Relaxed structures: HfTiNb8

Biaxial strain was applied to HfTiNb8 in the (010) plane. Positive strain is tensile. Indices refer to the conventional cell of the ordered crystal (Cmmm). The atoms and the rest of the lattice relaxed, so that the only stress is the imposed one.

HfTiNb8 (Cmmm), relaxed in PBEsol (our DFT code):
{"group": "Cmmm", "cell": {"a": 4.645, "b": 23.358, "c": 3.267}, "sites": [["Hf", "2a", 0, 0, 0], ["Nb", "4i", 0, 0.2004, 0], ["Nb", "4i", 0, 0.399, 0], ["Nb", "4j", 0, 0.1035, 0.5], ["Nb", "4j", 0, 0.2996, 0.5], ["Ti", "2c", 0, 0.5, 0.5]]}

HfTiNb8 (Cmmm), relaxed in rev-vdW-DF2 (VASP):
{"group": "Cmmm", "cell": {"a": 4.669, "b": 23.591, "c": 3.302}, "sites": [["Hf", "2a", 0, 0, 0], ["Nb", "4i", 0, 0.2002, 0], ["Nb", "4i", 0, 0.3998, 0], ["Nb", "4j", 0, 0.1029, 0.5], ["Nb", "4j", 0, 0.2998, 0.5], ["Ti", "2c", 0, 0.5, 0.5]]}

HfTiNb8 (Cmmm), relaxed in OFR2 (VASP):
{"group": "Cmmm", "cell": {"a": 4.667, "b": 23.366, "c": 3.281}, "sites": [["Hf", "2a", 0, 0, 0], ["Nb", "4i", 0, 0.2003, 0], ["Nb", "4i", 0, 0.3988, 0], ["Nb", "4j", 0, 0.1036, 0.5], ["Nb", "4j", 0, 0.2995, 0.5], ["Ti", "2c", 0, 0.5, 0.5]]}

HfTiNb8 (Cmmm), relaxed in HSE03 (our DFT code):
{"group": "Cmmm", "cell": {"a": 4.789, "b": 23.006, "c": 3.31}, "sites": [["Hf", "2a", 0, 0, 0], ["Nb", "4i", 0, 0.2, 0], ["Nb", "4i", 0, 0.397, 0], ["Nb", "4j", 0, 0.1059, 0.5], ["Nb", "4j", 0, 0.3001, 0.5], ["Ti", "2c", 0, 0.5, 0.5]]}

HfTiNb8 (Cmmm), +1.5% biaxial strain in the (010) plane, relaxed in PBEsol (our DFT code):
{"group": "Cmmm", "cell": {"a": 4.714, "b": 22.849, "c": 3.316}, "sites": [["Hf", "2a", 0, 0, 0], ["Nb", "4i", 0, 0.1999, 0], ["Nb", "4i", 0, 0.3984, 0], ["Nb", "4j", 0, 0.1044, 0.5], ["Nb", "4j", 0, 0.3002, 0.5], ["Ti", "2c", 0, 0.5, 0.5]]}

HfTiNb8 (Cmmm), +1.5% biaxial strain in the (010) plane, relaxed in r2SCAN (our DFT code):
{"group": "Cmmm", "cell": {"a": 4.774, "b": 22.974, "c": 3.359}, "sites": [["Hf", "2a", 0, 0, 0], ["Nb", "4i", 0, 0.1998, 0], ["Nb", "4i", 0, 0.3979, 0], ["Nb", "4j", 0, 0.1049, 0.5], ["Nb", "4j", 0, 0.3003, 0.5], ["Ti", "2c", 0, 0.5, 0.5]]}

HfTiNb8 (Cmmm), +1.5% biaxial strain in the (010) plane, relaxed in HSE03 (our DFT code):
{"group": "Cmmm", "cell": {"a": 4.86, "b": 22.495, "c": 3.36}, "sites": [["Hf", "2a", 0, 0, 0], ["Nb", "4i", 0, 0.1999, 0], ["Nb", "4i", 0, 0.3972, 0], ["Nb", "4j", 0, 0.1063, 0.5], ["Nb", "4j", 0, 0.3005, 0.5], ["Ti", "2c", 0, 0.5, 0.5]]}

HfTiNb8 (Cmmm), +1.5% biaxial strain in the (010) plane, relaxed in HSE06 (our DFT code):
{"group": "Cmmm", "cell": {"a": 4.87, "b": 22.446, "c": 3.358}, "sites": [["Hf", "2a", 0, 0, 0], ["Nb", "4i", 0, 0.1999, 0], ["Nb", "4i", 0, 0.3971, 0], ["Nb", "4j", 0, 0.1065, 0.5], ["Nb", "4j", 0, 0.3007, 0.5], ["Ti", "2c", 0, 0.5, 0.5]]}

HfTiNb8 (Cmmm), +3% biaxial strain in the (010) plane, relaxed in PBEsol (our DFT code):
{"group": "Cmmm", "cell": {"a": 4.784, "b": 22.335, "c": 3.365}, "sites": [["Hf", "2a", 0, 0, 0], ["Nb", "4i", 0, 0.1999, 0], ["Nb", "4i", 0, 0.3983, 0], ["Nb", "4j", 0, 0.1049, 0.5], ["Nb", "4j", 0, 0.3005, 0.5], ["Ti", "2c", 0, 0.5, 0.5]]}

HfTiNb8 (Cmmm), +3% biaxial strain in the (010) plane, relaxed in OFR2 (VASP):
{"group": "Cmmm", "cell": {"a": 4.807, "b": 22.335, "c": 3.381}, "sites": [["Hf", "2a", 0, 0, 0], ["Nb", "4i", 0, 0.2, 0], ["Nb", "4i", 0, 0.398, 0], ["Nb", "4j", 0, 0.105, 0.5], ["Nb", "4j", 0, 0.3004, 0.5], ["Ti", "2c", 0, 0.5, 0.5]]}

HfTiNb8 (Cmmm), +3% biaxial strain in the (010) plane, relaxed in r2SCAN (our DFT code):
{"group": "Cmmm", "cell": {"a": 4.845, "b": 22.451, "c": 3.409}, "sites": [["Hf", "2a", 0, 0, 0], ["Nb", "4i", 0, 0.2, 0], ["Nb", "4i", 0, 0.3979, 0], ["Nb", "4j", 0, 0.1054, 0.5], ["Nb", "4j", 0, 0.3005, 0.5], ["Ti", "2c", 0, 0.5, 0.5]]}

HfTiNb8 (Cmmm), +3% biaxial strain in the (010) plane, relaxed in HSE03 (our DFT code):
{"group": "Cmmm", "cell": {"a": 4.931, "b": 22.072, "c": 3.41}, "sites": [["Hf", "2a", 0, 0, 0], ["Nb", "4i", 0, 0.2, 0], ["Nb", "4i", 0, 0.3977, 0], ["Nb", "4j", 0, 0.1063, 0.5], ["Nb", "4j", 0, 0.3007, 0.5], ["Ti", "2c", 0, 0.5, 0.5]]}

HfTiNb8 (Cmmm), +3% biaxial strain in the (010) plane, relaxed in HSE06 (our DFT code):
{"group": "Cmmm", "cell": {"a": 4.942, "b": 22.027, "c": 3.408}, "sites": [["Hf", "2a", 0, 0, 0], ["Nb", "4i", 0, 0.2, 0], ["Nb", "4i", 0, 0.3977, 0], ["Nb", "4j", 0, 0.1064, 0.5], ["Nb", "4j", 0, 0.3008, 0.5], ["Ti", "2c", 0, 0.5, 0.5]]}

HfTiNb8 (Cmmm), +4.5% biaxial strain in the (010) plane, relaxed in PBEsol (our DFT code):
{"group": "Cmmm", "cell": {"a": 4.854, "b": 21.924, "c": 3.414}, "sites": [["Hf", "2a", 0, 0, 0], ["Nb", "4i", 0, 0.1999, 0], ["Nb", "4i", 0, 0.3985, 0], ["Nb", "4j", 0, 0.1049, 0.5], ["Nb", "4j", 0, 0.3007, 0.5], ["Ti", "2c", 0, 0.5, 0.5]]}

HfTiNb8 (Cmmm), +4.5% biaxial strain in the (010) plane, relaxed in rev-vdW-DF2 (VASP):
{"group": "Cmmm", "cell": {"a": 4.879, "b": 22.107, "c": 3.449}, "sites": [["Hf", "2a", 0, 0, 0], ["Nb", "4i", 0, 0.2, 0], ["Nb", "4i", 0, 0.3993, 0], ["Nb", "4j", 0, 0.1042, 0.5], ["Nb", "4j", 0, 0.3008, 0.5], ["Ti", "2c", 0, 0.5, 0.5]]}

HfTiNb8 (Cmmm), +4.5% biaxial strain in the (010) plane, relaxed in r2SCAN (our DFT code):
{"group": "Cmmm", "cell": {"a": 4.915, "b": 22.026, "c": 3.459}, "sites": [["Hf", "2a", 0, 0, 0], ["Nb", "4i", 0, 0.2, 0], ["Nb", "4i", 0, 0.3983, 0], ["Nb", "4j", 0, 0.1053, 0.5], ["Nb", "4j", 0, 0.3005, 0.5], ["Ti", "2c", 0, 0.5, 0.5]]}

HfTiNb8 (Cmmm), +4.5% biaxial strain in the (010) plane, relaxed in HSE03 (our DFT code):
{"group": "Cmmm", "cell": {"a": 5.003, "b": 21.665, "c": 3.459}, "sites": [["Hf", "2a", 0, 0, 0], ["Nb", "4i", 0, 0.2001, 0], ["Nb", "4i", 0, 0.3982, 0], ["Nb", "4j", 0, 0.1061, 0.5], ["Nb", "4j", 0, 0.3007, 0.5], ["Ti", "2c", 0, 0.5, 0.5]]}

HfTiNb8 (Cmmm), +4.5% biaxial strain in the (010) plane, relaxed in HSE06 (our DFT code):
{"group": "Cmmm", "cell": {"a": 5.014, "b": 21.612, "c": 3.457}, "sites": [["Hf", "2a", 0, 0, 0], ["Nb", "4i", 0, 0.2, 0], ["Nb", "4i", 0, 0.3983, 0], ["Nb", "4j", 0, 0.1062, 0.5], ["Nb", "4j", 0, 0.3008, 0.5], ["Ti", "2c", 0, 0.5, 0.5]]}

HfTiNb8 (Cmmm), +4.5% biaxial strain in the (010) plane, other dimensions held, relaxed in PBEsol (our DFT code):
{"group": "Cmmm", "cell": {"a": 4.854, "b": 23.359, "c": 3.414}, "sites": [["Hf", "2a", 0, 0, 0], ["Nb", "4i", 0, 0.2, 0], ["Nb", "4i", 0, 0.3968, 0], ["Nb", "4j", 0, 0.106, 0.5], ["Nb", "4j", 0, 0.3002, 0.5], ["Ti", "2c", 0, 0.5, 0.5]]}

HfTiNb8 (Cmmm), +4.5% biaxial strain in the (010) plane, other dimensions held, relaxed in r2SCAN (our DFT code):
{"group": "Cmmm", "cell": {"a": 4.915, "b": 23.488, "c": 3.459}, "sites": [["Hf", "2a", 0, 0, 0], ["Nb", "4i", 0, 0.2, 0], ["Nb", "4i", 0, 0.3964, 0], ["Nb", "4j", 0, 0.1065, 0.5], ["Nb", "4j", 0, 0.3003, 0.5], ["Ti", "2c", 0, 0.5, 0.5]]}

HfTiNb8 (Cmmm), +4.5% biaxial strain in the (010) plane, other dimensions held, relaxed in HSE03 (our DFT code):
{"group": "Cmmm", "cell": {"a": 5.003, "b": 23.008, "c": 3.459}, "sites": [["Hf", "2a", 0, 0, 0], ["Nb", "4i", 0, 0.2002, 0], ["Nb", "4i", 0, 0.3955, 0], ["Nb", "4j", 0, 0.108, 0.5], ["Nb", "4j", 0, 0.3008, 0.5], ["Ti", "2c", 0, 0.5, 0.5]]}

HfTiNb8 (Cmmm), +4.5% biaxial strain in the (010) plane, other dimensions held, relaxed in HSE06 (our DFT code):
{"group": "Cmmm", "cell": {"a": 5.014, "b": 22.961, "c": 3.457}, "sites": [["Hf", "2a", 0, 0, 0], ["Nb", "4i", 0, 0.2002, 0], ["Nb", "4i", 0, 0.3953, 0], ["Nb", "4j", 0, 0.1082, 0.5], ["Nb", "4j", 0, 0.3009, 0.5], ["Ti", "2c", 0, 0.5, 0.5]]}
